Relaxed structures from a DFT study of an adlayer of atomic H on Si-terminated TiSi(210) (axes b < c < a)

They can include metastable forms and reference structures, such as a clean host or a free molecule. Learned potentials proposed many of the starting structures, and made any amorphous part.

A slab (H8Si32Ti32), relaxed in rev-vdW-DF2 with the first 36 atoms held:
72
Lattice="10.9641 0 0 -4.5495 8.8918 0 0 0 22.5" pbc="T T F"
Si -0.157 1.901 6
Si 4.657 3.206 6
Si -2.432 6.347 6
Si 2.382 7.652 6
Ti 2.087 3.151 6.142
Ti 6.984 4.295 6.142
Ti -0.188 7.597 6.142
Ti 4.709 8.741 6.142
Ti 1.447 0.019 6.636
Ti 6.344 1.162 6.636
Ti -0.828 4.465 6.636
Ti 4.069 5.608 6.636
Si 3.774 1.107 6.778
Si 8.588 2.413 6.778
Si 1.499 5.553 6.778
Si 6.313 6.859 6.778
Si 8.401 0.67 8.426
Si 2.251 1.975 8.426
Si 6.126 5.116 8.426
Si -0.024 6.421 8.426
Ti -0.319 1.92 8.568
Ti 4.578 3.064 8.568
Ti -2.594 6.366 8.568
Ti 2.303 7.51 8.568
Ti 7.73 3.234 9.062
Ti 1.663 4.377 9.062
Ti 5.455 7.68 9.062
Ti -0.612 8.823 9.062
Si 6.182 1.181 9.204
Si -0.907 4.322 9.204
Si 3.907 5.627 9.204
Si -3.182 8.768 9.204
Si -0.155 0.744 10.852
Si 3.72 3.885 10.852
Si -2.43 5.19 10.852
Si 1.445 8.331 10.852
Ti 8.227 0.69 11.023
Ti 2.171 1.82 10.997
Ti 5.957 5.157 11.013
Ti -0.094 6.256 11.003
Ti 3.039 6.437 11.498
Ti -3.039 7.601 11.529
Ti 5.328 2.006 11.552
Ti -0.744 3.149 11.563
Si 7.633 3.116 11.613
Si 1.516 4.339 11.634
Si 5.324 7.576 11.62
Si -0.768 8.826 11.583
Si -0.971 7.094 13.254
Ti -0.281 0.565 13.36
Si 1.385 2.59 13.391
Ti 3.586 3.851 13.366
Si 6.128 4.014 13.377
Ti -2.494 5.012 13.384
Ti 1.218 8.301 13.361
Si 3.789 8.388 13.46
Ti 3.026 0.675 13.836
Ti 7.822 1.988 13.828
Ti 0.644 5.165 13.823
Ti 5.596 6.453 13.812
Si 3.017 6.201 14.143
Si 5.226 1.933 14.215
Si -0.833 3.008 14.225
Si -3.136 7.568 14.193
H -1.09 5.723 14.47
H 1.419 6.8 14.658
H 4.662 0.257 14.761
H 8.465 3.557 14.766
H 6.149 8.046 14.757
H 6.452 1.95 15.266
H -0.083 3.958 15.282
H -2.37 8.475 15.283

A slab (H8Si32Ti32), relaxed in rev-vdW-DF2 with the first 36 atoms held:
72
Lattice="10.9641 0 0 -4.5495 8.8918 0 0 0 22.5" pbc="T T F"
Si -0.157 1.901 6
Si 4.657 3.206 6
Si -2.432 6.347 6
Si 2.382 7.652 6
Ti 2.087 3.151 6.142
Ti 6.984 4.295 6.142
Ti -0.188 7.597 6.142
Ti 4.709 8.741 6.142
Ti 1.447 0.019 6.636
Ti 6.344 1.162 6.636
Ti -0.828 4.465 6.636
Ti 4.069 5.608 6.636
Si 3.774 1.107 6.778
Si 8.588 2.413 6.778
Si 1.499 5.553 6.778
Si 6.313 6.859 6.778
Si 8.401 0.67 8.426
Si 2.251 1.975 8.426
Si 6.126 5.116 8.426
Si -0.024 6.421 8.426
Ti -0.319 1.92 8.568
Ti 4.578 3.064 8.568
Ti -2.594 6.366 8.568
Ti 2.303 7.51 8.568
Ti 7.73 3.234 9.062
Ti 1.663 4.377 9.062
Ti 5.455 7.68 9.062
Ti -0.612 8.823 9.062
Si 6.182 1.181 9.204
Si -0.907 4.322 9.204
Si 3.907 5.627 9.204
Si -3.182 8.768 9.204
Si -0.155 0.744 10.852
Si 3.72 3.885 10.852
Si -2.43 5.19 10.852
Si 1.445 8.331 10.852
Ti 8.226 0.699 11.015
Ti 2.19 1.812 10.993
Ti 5.952 5.123 11.018
Ti -0.097 6.26 11.013
Ti 5.317 1.999 11.5
Ti -0.772 3.154 11.537
Si 7.601 3.131 11.632
Si 1.504 4.348 11.601
Ti 3.043 6.445 11.55
Si 5.372 7.541 11.585
Ti -3.013 7.598 11.55
Si -0.755 8.79 11.621
Ti -0.275 0.581 13.344
Si 1.3 2.586 13.306
Si 3.885 8.411 13.309
Ti 3.484 3.866 13.361
Ti -2.554 5.045 13.369
Si -0.903 7.067 13.42
Ti 1.303 8.366 13.4
Si 6.069 3.971 13.472
Ti 2.958 0.744 13.803
Ti 7.848 1.972 13.811
Ti 0.721 5.14 13.825
Ti 5.536 6.462 13.829
Si 5.244 1.841 14.137
Si -0.854 3.08 14.197
Si 2.943 6.349 14.209
Si -3.127 7.527 14.207
H 7.232 0.265 14.453
H 3.625 2.396 14.653
H 8.428 3.576 14.723
H 6.156 8.034 14.741
H 2.351 4.686 14.766
H -2.502 8.605 15.239
H -0.127 4.051 15.261
H 4.147 6.413 15.278

A slab (H8Si32Ti32), relaxed in rev-vdW-DF2 with the first 36 atoms held:
72
Lattice="10.9641 0 0 -4.5495 8.8918 0 0 0 22.5" pbc="T T F"
Si -0.157 1.901 6
Si 4.657 3.206 6
Si -2.432 6.347 6
Si 2.382 7.652 6
Ti 2.087 3.151 6.142
Ti 6.984 4.295 6.142
Ti -0.188 7.597 6.142
Ti 4.709 8.741 6.142
Ti 1.447 0.019 6.636
Ti 6.344 1.162 6.636
Ti -0.828 4.465 6.636
Ti 4.069 5.608 6.636
Si 3.774 1.107 6.778
Si 8.588 2.413 6.778
Si 1.499 5.553 6.778
Si 6.313 6.859 6.778
Si 8.401 0.67 8.426
Si 2.251 1.975 8.426
Si 6.126 5.116 8.426
Si -0.024 6.421 8.426
Ti -0.319 1.92 8.568
Ti 4.578 3.064 8.568
Ti -2.594 6.366 8.568
Ti 2.303 7.51 8.568
Ti 7.73 3.234 9.062
Ti 1.663 4.377 9.062
Ti 5.455 7.68 9.062
Ti -0.612 8.823 9.062
Si 6.182 1.181 9.204
Si -0.907 4.322 9.204
Si 3.907 5.627 9.204
Si -3.182 8.768 9.204
Si -0.155 0.744 10.852
Si 3.72 3.885 10.852
Si -2.43 5.19 10.852
Si 1.445 8.331 10.852
Ti 8.222 0.698 11.032
Ti 2.183 1.815 10.979
Ti 5.954 5.145 11.011
Ti -0.097 6.253 11.001
Ti 5.328 2.013 11.513
Ti 3.039 6.441 11.518
Ti -3.029 7.596 11.528
Ti -0.759 3.145 11.552
Si 7.618 3.131 11.626
Si 1.509 4.348 11.622
Si 5.343 7.559 11.588
Si -0.759 8.83 11.59
Ti -0.261 0.547 13.35
Si 1.365 2.549 13.309
Si -0.925 7.095 13.279
Ti 3.54 3.924 13.396
Si 6.125 4 13.419
Ti -2.479 5.022 13.395
Ti 1.26 8.407 13.417
Si 3.865 8.381 13.37
Ti 3.018 0.669 13.834
Ti 7.805 1.959 13.819
Ti 0.667 5.117 13.845
Ti 5.552 6.453 13.806
Si 5.181 1.995 14.204
Si -0.823 2.977 14.2
Si 2.952 6.343 14.219
Si -3.123 7.529 14.185
H 7.186 0.29 14.524
H -1.054 5.675 14.479
H 4.589 0.15 14.748
H 8.465 3.548 14.728
H 2.243 4.517 14.675
H 6.153 8.03 14.738
H -0.041 3.895 15.264
H -2.41 8.493 15.266

A slab (H10Si32Ti32), relaxed in rev-vdW-DF2 with the first 36 atoms held:
74
Lattice="10.9641 0 0 -4.5495 8.8918 0 0 0 22.5" pbc="T T F"
Si -0.157 1.901 6
Si 4.657 3.206 6
Si -2.432 6.347 6
Si 2.382 7.652 6
Ti 2.087 3.151 6.142
Ti 6.984 4.295 6.142
Ti -0.188 7.597 6.142
Ti 4.709 8.741 6.142
Ti 1.447 0.019 6.636
Ti 6.344 1.162 6.636
Ti -0.828 4.465 6.636
Ti 4.069 5.608 6.636
Si 3.774 1.107 6.778
Si 8.588 2.413 6.778
Si 1.499 5.553 6.778
Si 6.313 6.859 6.778
Si 8.401 0.67 8.426
Si 2.251 1.975 8.426
Si 6.126 5.116 8.426
Si -0.024 6.421 8.426
Ti -0.319 1.92 8.568
Ti 4.578 3.064 8.568
Ti -2.594 6.366 8.568
Ti 2.303 7.51 8.568
Ti 7.73 3.234 9.062
Ti 1.663 4.377 9.062
Ti 5.455 7.68 9.062
Ti -0.612 8.823 9.062
Si 6.182 1.181 9.204
Si -0.907 4.322 9.204
Si 3.907 5.627 9.204
Si -3.182 8.768 9.204
Si -0.155 0.744 10.852
Si 3.72 3.885 10.852
Si -2.43 5.19 10.852
Si 1.445 8.331 10.852
Ti 8.226 0.692 11.001
Ti 2.176 1.82 10.98
Ti 5.95 5.128 11.013
Ti -0.098 6.259 11.003
Ti 5.33 2.02 11.509
Ti -3.021 7.599 11.536
Ti -0.75 3.15 11.552
Si 7.638 3.11 11.605
Si 1.508 4.356 11.627
Ti 3.044 6.437 11.554
Si 5.361 7.543 11.598
Si -0.762 8.837 11.588
Ti -0.268 0.569 13.346
Si 1.359 2.564 13.326
Si -0.944 7.095 13.279
Si 3.849 8.433 13.283
Ti 3.537 3.93 13.378
Si 6.148 3.962 13.355
Ti -2.502 5.015 13.392
Ti 1.239 8.418 13.419
Ti 3.001 0.662 13.833
Ti 7.78 1.984 13.832
Ti 0.652 5.109 13.857
Ti 5.458 6.442 13.853
Si 5.177 1.972 14.204
Si -0.834 2.992 14.214
Si 2.845 6.415 14.217
Si -3.173 7.512 14.191
H 7.164 0.295 14.522
H 4.889 4.71 14.461
H -1.078 5.684 14.467
H 8.455 3.561 14.739
H 4.564 0.13 14.769
H 2.318 4.727 14.773
H 6.11 8.018 14.752
H -0.051 3.906 15.29
H 4.025 6.574 15.295
H -2.455 8.485 15.257

A slab (H10Si32Ti32), relaxed in rev-vdW-DF2 with the first 36 atoms held:
74
Lattice="10.9641 0 0 -4.5495 8.8918 0 0 0 22.5" pbc="T T F"
Si -0.157 1.901 6
Si 4.657 3.206 6
Si -2.432 6.347 6
Si 2.382 7.652 6
Ti 2.087 3.151 6.142
Ti 6.984 4.295 6.142
Ti -0.188 7.597 6.142
Ti 4.709 8.741 6.142
Ti 1.447 0.019 6.636
Ti 6.344 1.162 6.636
Ti -0.828 4.465 6.636
Ti 4.069 5.608 6.636
Si 3.774 1.107 6.778
Si 8.588 2.413 6.778
Si 1.499 5.553 6.778
Si 6.313 6.859 6.778
Si 8.401 0.67 8.426
Si 2.251 1.975 8.426
Si 6.126 5.116 8.426
Si -0.024 6.421 8.426
Ti -0.319 1.92 8.568
Ti 4.578 3.064 8.568
Ti -2.594 6.366 8.568
Ti 2.303 7.51 8.568
Ti 7.73 3.234 9.062
Ti 1.663 4.377 9.062
Ti 5.455 7.68 9.062
Ti -0.612 8.823 9.062
Si 6.182 1.181 9.204
Si -0.907 4.322 9.204
Si 3.907 5.627 9.204
Si -3.182 8.768 9.204
Si -0.155 0.744 10.852
Si 3.72 3.885 10.852
Si -2.43 5.19 10.852
Si 1.445 8.331 10.852
Ti 8.226 0.695 11.006
Ti 2.176 1.821 10.983
Ti 5.956 5.139 10.987
Ti -0.099 6.259 11.005
Ti 3.04 6.432 11.546
Ti -3.016 7.598 11.539
Ti 5.33 2.001 11.558
Ti -0.756 3.15 11.555
Si 7.623 3.119 11.626
Si 1.503 4.343 11.627
Si 5.361 7.543 11.584
Si -0.764 8.829 11.592
Si 1.342 2.544 13.333
Si 6.08 4.041 13.344
Si -0.944 7.088 13.295
Si 3.842 8.416 13.291
Ti 10.684 0.545 13.352
Ti 3.513 3.871 13.358
Ti -2.513 5.018 13.388
Ti 1.238 8.368 13.382
Ti 3.003 0.66 13.843
Ti 5.489 6.48 13.832
Ti 7.749 1.989 13.856
Ti 0.65 5.098 13.857
Si 5.146 2.006 14.234
Si -0.864 2.975 14.218
Si 2.888 6.345 14.198
Si -3.162 7.526 14.208
H 7.177 0.234 14.445
H -1.088 5.667 14.461
H 4.648 0.304 14.788
H 8.419 3.554 14.767
H 2.311 4.685 14.752
H 6.131 8.034 14.779
H 6.366 2.104 15.288
H -0.068 3.893 15.278
H 4.085 6.409 15.269
H -2.414 8.47 15.281

A slab (H10Si32Ti32), relaxed in rev-vdW-DF2 with the first 36 atoms held:
74
Lattice="10.9641 0 0 -4.5495 8.8918 0 0 0 22.5" pbc="T T F"
Si -0.157 1.901 6
Si 4.657 3.206 6
Si -2.432 6.347 6
Si 2.382 7.652 6
Ti 2.087 3.151 6.142
Ti 6.984 4.295 6.142
Ti -0.188 7.597 6.142
Ti 4.709 8.741 6.142
Ti 1.447 0.019 6.636
Ti 6.344 1.162 6.636
Ti -0.828 4.465 6.636
Ti 4.069 5.608 6.636
Si 3.774 1.107 6.778
Si 8.588 2.413 6.778
Si 1.499 5.553 6.778
Si 6.313 6.859 6.778
Si 8.401 0.67 8.426
Si 2.251 1.975 8.426
Si 6.126 5.116 8.426
Si -0.024 6.421 8.426
Ti -0.319 1.92 8.568
Ti 4.578 3.064 8.568
Ti -2.594 6.366 8.568
Ti 2.303 7.51 8.568
Ti 7.73 3.234 9.062
Ti 1.663 4.377 9.062
Ti 5.455 7.68 9.062
Ti -0.612 8.823 9.062
Si 6.182 1.181 9.204
Si -0.907 4.322 9.204
Si 3.907 5.627 9.204
Si -3.182 8.768 9.204
Si -0.155 0.744 10.852
Si 3.72 3.885 10.852
Si -2.43 5.19 10.852
Si 1.445 8.331 10.852
Ti 8.226 0.683 11.012
Ti 2.177 1.821 10.979
Ti 5.95 5.139 11.005
Ti -0.101 6.259 11.001
Ti 3.042 6.452 11.516
Ti -3.03 7.596 11.531
Ti 5.335 2.002 11.552
Si 7.65 3.1 11.605
Ti -0.741 3.153 11.552
Si 1.512 4.361 11.626
Si 5.351 7.555 11.599
Si -0.77 8.834 11.588
Si 1.355 2.561 13.323
Si 6.146 3.99 13.294
Si -0.94 7.093 13.282
Si 3.853 8.4 13.347
Ti -0.269 0.564 13.354
Ti 3.539 3.96 13.421
Ti -2.496 5.02 13.381
Ti 1.235 8.398 13.374
Ti 2.995 0.664 13.838
Ti 5.487 6.424 13.82
Ti 7.753 1.997 13.86
Ti 0.662 5.11 13.855
Si 5.147 1.988 14.234
Si -0.849 2.975 14.217
Si 2.879 6.405 14.197
Si -3.158 7.533 14.19
H 7.162 0.262 14.453
H 4.871 4.759 14.541
H -1.075 5.675 14.469
H 2.245 4.551 14.735
H 6.133 8.022 14.729
H 4.63 0.293 14.798
H 8.436 3.56 14.761
H 6.336 2.128 15.31
H -0.067 3.906 15.273
H -2.41 8.456 15.28

A slab (H10Si32Ti32), relaxed in rev-vdW-DF2 with the first 36 atoms held:
74
Lattice="10.9641 0 0 -4.5495 8.8918 0 0 0 22.5" pbc="T T F"
Si -0.157 1.901 6
Si 4.657 3.206 6
Si -2.432 6.347 6
Si 2.382 7.652 6
Ti 2.087 3.151 6.142
Ti 6.984 4.295 6.142
Ti -0.188 7.597 6.142
Ti 4.709 8.741 6.142
Ti 1.447 0.019 6.636
Ti 6.344 1.162 6.636
Ti -0.828 4.465 6.636
Ti 4.069 5.608 6.636
Si 3.774 1.107 6.778
Si 8.588 2.413 6.778
Si 1.499 5.553 6.778
Si 6.313 6.859 6.778
Si 8.401 0.67 8.426
Si 2.251 1.975 8.426
Si 6.126 5.116 8.426
Si -0.024 6.421 8.426
Ti -0.319 1.92 8.568
Ti 4.578 3.064 8.568
Ti -2.594 6.366 8.568
Ti 2.303 7.51 8.568
Ti 7.73 3.234 9.062
Ti 1.663 4.377 9.062
Ti 5.455 7.68 9.062
Ti -0.612 8.823 9.062
Si 6.182 1.181 9.204
Si -0.907 4.322 9.204
Si 3.907 5.627 9.204
Si -3.182 8.768 9.204
Si -0.155 0.744 10.852
Si 3.72 3.885 10.852
Si -2.43 5.19 10.852
Si 1.445 8.331 10.852
Ti 8.231 0.706 10.993
Ti 2.175 1.818 10.985
Ti 5.954 5.151 11.002
Ti -0.098 6.257 11.002
Ti 5.324 1.996 11.55
Ti -0.754 3.144 11.545
Ti 3.038 6.424 11.545
Ti -3.023 7.595 11.539
Si 7.618 3.122 11.61
Si 1.508 4.341 11.634
Si 5.337 7.569 11.605
Si -0.768 8.822 11.591
Si 1.363 2.536 13.345
Si -0.945 7.079 13.293
Si 3.778 8.445 13.328
Ti 10.646 0.569 13.37
Ti 3.537 3.853 13.368
Si 6.087 4.019 13.363
Ti -2.523 5.013 13.385
Ti 1.233 8.312 13.357
Ti 3.028 0.662 13.846
Ti 7.826 2.017 13.823
Ti 5.51 6.457 13.822
Ti 0.698 5.124 13.869
Si -0.84 3.124 14.123
Si 5.223 1.944 14.219
Si 2.901 6.389 14.211
Si -3.164 7.542 14.197
H -1.087 5.673 14.44
H 4.668 0.274 14.774
H 9.656 1.639 14.817
H 8.453 3.591 14.792
H 2.351 4.714 14.752
H 6.113 8.052 14.762
H 6.475 1.935 15.263
H -0.066 3.865 15.316
H 4.135 6.389 15.251
H -2.412 8.473 15.278

A slab (H12Si32Ti32), relaxed in rev-vdW-DF2 with the first 36 atoms held:
76
Lattice="10.9641 0 0 -4.5495 8.8918 0 0 0 22.5" pbc="T T F"
Si -0.157 1.901 6
Si 4.657 3.206 6
Si -2.432 6.347 6
Si 2.382 7.652 6
Ti 2.087 3.151 6.142
Ti 6.984 4.295 6.142
Ti -0.188 7.597 6.142
Ti 4.709 8.741 6.142
Ti 1.447 0.019 6.636
Ti 6.344 1.162 6.636
Ti -0.828 4.465 6.636
Ti 4.069 5.608 6.636
Si 3.774 1.107 6.778
Si 8.588 2.413 6.778
Si 1.499 5.553 6.778
Si 6.313 6.859 6.778
Si 8.401 0.67 8.426
Si 2.251 1.975 8.426
Si 6.126 5.116 8.426
Si -0.024 6.421 8.426
Ti -0.319 1.92 8.568
Ti 4.578 3.064 8.568
Ti -2.594 6.366 8.568
Ti 2.303 7.51 8.568
Ti 7.73 3.234 9.062
Ti 1.663 4.377 9.062
Ti 5.455 7.68 9.062
Ti -0.612 8.823 9.062
Si 6.182 1.181 9.204
Si -0.907 4.322 9.204
Si 3.907 5.627 9.204
Si -3.182 8.768 9.204
Si -0.155 0.744 10.852
Si 3.72 3.885 10.852
Si -2.43 5.19 10.852
Si 1.445 8.331 10.852
Ti 8.227 0.684 10.996
Ti 2.165 1.825 10.991
Ti 5.952 5.13 10.996
Ti -0.109 6.271 10.991
Ti -0.737 3.152 11.545
Ti -3.011 7.598 11.545
Ti 5.328 2.002 11.551
Si 7.65 3.092 11.601
Si 1.506 4.393 11.605
Ti 3.054 6.448 11.551
Si 5.375 7.538 11.601
Si -0.769 8.839 11.605
Si 1.337 2.632 13.275
Si 6.129 3.987 13.279
Si -0.938 7.078 13.275
Si 3.854 8.433 13.279
Ti -0.23 0.552 13.38
Ti 3.522 3.925 13.381
Ti -2.505 4.998 13.38
Ti 1.247 8.371 13.381
Ti 2.922 0.637 13.865
Ti 7.715 1.993 13.858
Ti 0.648 5.083 13.865
Ti 5.44 6.439 13.858
Si 5.118 1.952 14.217
Si -0.897 2.998 14.214
Si 2.843 6.398 14.217
Si -3.172 7.444 14.214
H 7.169 0.237 14.468
H 1.179 1.208 14.47
H 4.894 4.683 14.468
H -1.095 5.654 14.47
H 4.598 0.287 14.783
H 8.41 3.553 14.78
H 2.324 4.733 14.783
H 6.135 7.999 14.78
H 6.294 2.126 15.299
H -0.07 3.851 15.3
H 4.02 6.572 15.298
H -2.346 8.298 15.3

A slab (H12Si32Ti32), relaxed in rev-vdW-DF2 with the first 36 atoms held:
76
Lattice="10.9641 0 0 -4.5495 8.8918 0 0 0 22.5" pbc="T T F"
Si -0.157 1.901 6
Si 4.657 3.206 6
Si -2.432 6.347 6
Si 2.382 7.652 6
Ti 2.087 3.151 6.142
Ti 6.984 4.295 6.142
Ti -0.188 7.597 6.142
Ti 4.709 8.741 6.142
Ti 1.447 0.019 6.636
Ti 6.344 1.162 6.636
Ti -0.828 4.465 6.636
Ti 4.069 5.608 6.636
Si 3.774 1.107 6.778
Si 8.588 2.413 6.778
Si 1.499 5.553 6.778
Si 6.313 6.859 6.778
Si 8.401 0.67 8.426
Si 2.251 1.975 8.426
Si 6.126 5.116 8.426
Si -0.024 6.421 8.426
Ti -0.319 1.92 8.568
Ti 4.578 3.064 8.568
Ti -2.594 6.366 8.568
Ti 2.303 7.51 8.568
Ti 7.73 3.234 9.062
Ti 1.663 4.377 9.062
Ti 5.455 7.68 9.062
Ti -0.612 8.823 9.062
Si 6.182 1.181 9.204
Si -0.907 4.322 9.204
Si 3.907 5.627 9.204
Si -3.182 8.768 9.204
Si -0.155 0.744 10.852
Si 3.72 3.885 10.852
Si -2.43 5.19 10.852
Si 1.445 8.331 10.852
Ti 8.223 0.698 11.004
Ti 2.182 1.812 10.994
Ti 5.957 5.132 10.99
Ti -0.09 6.259 10.996
Ti 5.321 2 11.543
Ti -0.763 3.151 11.527
Ti 3.046 6.439 11.531
Ti -3.011 7.604 11.538
Si 7.615 3.12 11.634
Si 1.506 4.344 11.614
Si 5.375 7.544 11.588
Si -0.757 8.8 11.615
Si 1.316 2.56 13.325
Si -0.953 7.025 13.345
Si 3.842 8.422 13.272
Ti 10.646 0.598 13.374
Ti 3.502 3.819 13.374
Si 6.064 4.073 13.358
Ti -2.572 5.067 13.359
Ti 1.244 8.309 13.409
Ti 3.032 0.728 13.831
Ti 0.753 5.171 13.835
Ti 7.823 2.028 13.866
Ti 5.554 6.538 13.856
Si 5.294 1.928 14.12
Si -0.858 3.225 14.108
Si 3.06 6.27 14.108
Si -3.104 7.559 14.223
H 7.208 0.215 14.434
H 4.688 0.283 14.79
H 9.679 1.737 14.837
H 3.798 2.4 14.823
H 8.429 3.635 14.758
H 2.409 4.698 14.776
H 1.596 6.822 14.82
H 6.17 8.105 14.781
H 6.352 2.098 15.324
H -0.101 4.045 15.288
H 4.115 6.494 15.31
H -2.389 8.592 15.268

A slab (H12Si32Ti32), relaxed in rev-vdW-DF2 with the first 36 atoms held:
76
Lattice="10.9641 0 0 -4.5495 8.8918 0 0 0 22.5" pbc="T T F"
Si -0.157 1.901 6
Si 4.657 3.206 6
Si -2.432 6.347 6
Si 2.382 7.652 6
Ti 2.087 3.151 6.142
Ti 6.984 4.295 6.142
Ti -0.188 7.597 6.142
Ti 4.709 8.741 6.142
Ti 1.447 0.019 6.636
Ti 6.344 1.162 6.636
Ti -0.828 4.465 6.636
Ti 4.069 5.608 6.636
Si 3.774 1.107 6.778
Si 8.588 2.413 6.778
Si 1.499 5.553 6.778
Si 6.313 6.859 6.778
Si 8.401 0.67 8.426
Si 2.251 1.975 8.426
Si 6.126 5.116 8.426
Si -0.024 6.421 8.426
Ti -0.319 1.92 8.568
Ti 4.578 3.064 8.568
Ti -2.594 6.366 8.568
Ti 2.303 7.51 8.568
Ti 7.73 3.234 9.062
Ti 1.663 4.377 9.062
Ti 5.455 7.68 9.062
Ti -0.612 8.823 9.062
Si 6.182 1.181 9.204
Si -0.907 4.322 9.204
Si 3.907 5.627 9.204
Si -3.182 8.768 9.204
Si -0.155 0.744 10.852
Si 3.72 3.885 10.852
Si -2.43 5.19 10.852
Si 1.445 8.331 10.852
Ti 8.23 0.683 10.993
Ti 2.177 1.821 10.981
Ti 5.949 5.126 11
Ti -0.101 6.263 11.009
Ti 5.329 2.005 11.544
Ti -0.741 3.159 11.547
Ti -3.02 7.597 11.534
Si 7.654 3.095 11.605
Si 1.513 4.36 11.628
Ti 3.043 6.445 11.55
Si 5.367 7.536 11.597
Si -0.77 8.829 11.589
Ti -0.285 0.569 13.348
Si 1.317 2.561 13.305
Si 6.135 4.004 13.291
Si -0.95 7.097 13.3
Si 3.843 8.435 13.277
Ti 3.516 3.871 13.404
Ti -2.506 5.024 13.388
Ti 1.236 8.37 13.379
Ti 2.997 0.699 13.828
Ti 7.773 2.023 13.866
Ti 0.642 5.112 13.857
Ti 5.462 6.46 13.86
Si 5.253 1.899 14.137
Si -0.85 2.984 14.232
Si 2.854 6.388 14.205
Si -3.163 7.546 14.205
H 7.171 0.242 14.442
H 4.895 4.684 14.447
H -1.085 5.665 14.474
H 4.647 0.303 14.808
H 3.725 2.397 14.799
H 8.451 3.572 14.779
H 2.324 4.702 14.77
H 6.122 8.032 14.765
H -0.053 3.917 15.287
H 4.021 6.559 15.296
H -2.439 8.534 15.275
H 6.25 2.146 15.354

A slab (H12Si32Ti32), relaxed in rev-vdW-DF2 with the first 36 atoms held:
76
Lattice="10.9641 0 0 -4.5495 8.8918 0 0 0 22.5" pbc="T T F"
Si -0.157 1.901 6
Si 4.657 3.206 6
Si -2.432 6.347 6
Si 2.382 7.652 6
Ti 2.087 3.151 6.142
Ti 6.984 4.295 6.142
Ti -0.188 7.597 6.142
Ti 4.709 8.741 6.142
Ti 1.447 0.019 6.636
Ti 6.344 1.162 6.636
Ti -0.828 4.465 6.636
Ti 4.069 5.608 6.636
Si 3.774 1.107 6.778
Si 8.588 2.413 6.778
Si 1.499 5.553 6.778
Si 6.313 6.859 6.778
Si 8.401 0.67 8.426
Si 2.251 1.975 8.426
Si 6.126 5.116 8.426
Si -0.024 6.421 8.426
Ti -0.319 1.92 8.568
Ti 4.578 3.064 8.568
Ti -2.594 6.366 8.568
Ti 2.303 7.51 8.568
Ti 7.73 3.234 9.062
Ti 1.663 4.377 9.062
Ti 5.455 7.68 9.062
Ti -0.612 8.823 9.062
Si 6.182 1.181 9.204
Si -0.907 4.322 9.204
Si 3.907 5.627 9.204
Si -3.182 8.768 9.204
Si -0.155 0.744 10.852
Si 3.72 3.885 10.852
Si -2.43 5.19 10.852
Si 1.445 8.331 10.852
Ti 8.226 0.68 10.996
Ti 2.172 1.824 10.985
Ti 5.954 5.128 10.998
Ti -0.101 6.261 11.002
Ti 5.334 2.011 11.547
Ti -3.022 7.604 11.53
Si 7.655 3.092 11.603
Ti -0.74 3.151 11.551
Si 1.506 4.354 11.628
Ti 3.038 6.441 11.551
Si 5.366 7.538 11.601
Si -0.766 8.837 11.586
Si 1.349 2.564 13.34
Si 6.138 3.995 13.289
Si -0.981 7.09 13.268
Si 3.839 8.446 13.282
Ti -0.281 0.578 13.354
Ti 3.538 3.9 13.381
Ti -2.513 5.018 13.385
Ti 1.209 8.341 13.399
Ti 2.988 0.665 13.833
Ti 0.659 5.141 13.847
Ti 7.756 2.02 13.867
Ti 5.476 6.469 13.863
Si 2.946 6.321 14.127
Si 5.158 1.961 14.222
Si -0.842 3.009 14.229
Si -3.173 7.529 14.208
H 7.162 0.237 14.431
H 4.899 4.692 14.452
H -1.085 5.7 14.459
H 4.636 0.267 14.794
H 8.44 3.578 14.776
H 2.339 4.735 14.784
H 1.445 6.852 14.797
H 6.13 8.033 14.77
H 6.336 2.11 15.312
H -0.059 3.964 15.287
H 3.943 6.589 15.338
H -2.429 8.487 15.274

A slab (H14Si32Ti32), relaxed in rev-vdW-DF2 with the first 36 atoms held:
78
Lattice="10.9641 0 0 -4.5495 8.8918 0 0 0 22.5" pbc="T T F"
Si -0.157 1.901 6
Si 4.657 3.206 6
Si -2.432 6.347 6
Si 2.382 7.652 6
Ti 2.087 3.151 6.142
Ti 6.984 4.295 6.142
Ti -0.188 7.597 6.142
Ti 4.709 8.741 6.142
Ti 1.447 0.019 6.636
Ti 6.344 1.162 6.636
Ti -0.828 4.465 6.636
Ti 4.069 5.608 6.636
Si 3.774 1.107 6.778
Si 8.588 2.413 6.778
Si 1.499 5.553 6.778
Si 6.313 6.859 6.778
Si 8.401 0.67 8.426
Si 2.251 1.975 8.426
Si 6.126 5.116 8.426
Si -0.024 6.421 8.426
Ti -0.319 1.92 8.568
Ti 4.578 3.064 8.568
Ti -2.594 6.366 8.568
Ti 2.303 7.51 8.568
Ti 7.73 3.234 9.062
Ti 1.663 4.377 9.062
Ti 5.455 7.68 9.062
Ti -0.612 8.823 9.062
Si 6.182 1.181 9.204
Si -0.907 4.322 9.204
Si 3.907 5.627 9.204
Si -3.182 8.768 9.204
Si -0.155 0.744 10.852
Si 3.72 3.885 10.852
Si -2.43 5.19 10.852
Si 1.445 8.331 10.852
Ti 8.228 0.677 10.999
Ti 2.167 1.825 10.992
Ti 5.953 5.123 10.999
Ti -0.108 6.271 10.992
Ti 5.326 2.006 11.541
Ti -0.739 3.156 11.534
Ti 3.052 6.452 11.541
Ti -3.014 7.602 11.534
Si 7.655 3.087 11.602
Si 1.507 4.393 11.601
Si 5.38 7.533 11.602
Si -0.768 8.839 11.601
Si 1.313 2.638 13.252
Si 6.141 4.001 13.292
Si -0.962 7.083 13.252
Si 3.866 8.447 13.293
Ti -0.219 0.565 13.383
Ti 3.52 3.865 13.401
Ti -2.494 5.011 13.383
Ti 1.245 8.311 13.402
Ti 2.943 0.685 13.849
Ti 0.668 5.131 13.849
Ti 7.773 2.027 13.867
Ti 5.499 6.473 13.867
Si 5.244 1.879 14.12
Si 2.969 6.324 14.119
Si -0.861 3.03 14.226
Si -3.136 7.476 14.226
H 7.182 0.234 14.443
H 4.908 4.679 14.443
H 1.203 1.24 14.472
H -1.072 5.686 14.472
H 4.638 0.281 14.777
H 3.73 2.398 14.806
H 8.444 3.575 14.801
H 2.364 4.727 14.777
H 1.455 6.843 14.806
H 6.169 8.021 14.802
H 6.24 2.121 15.34
H -0.043 3.94 15.298
H 3.966 6.567 15.339
H -2.318 8.386 15.298
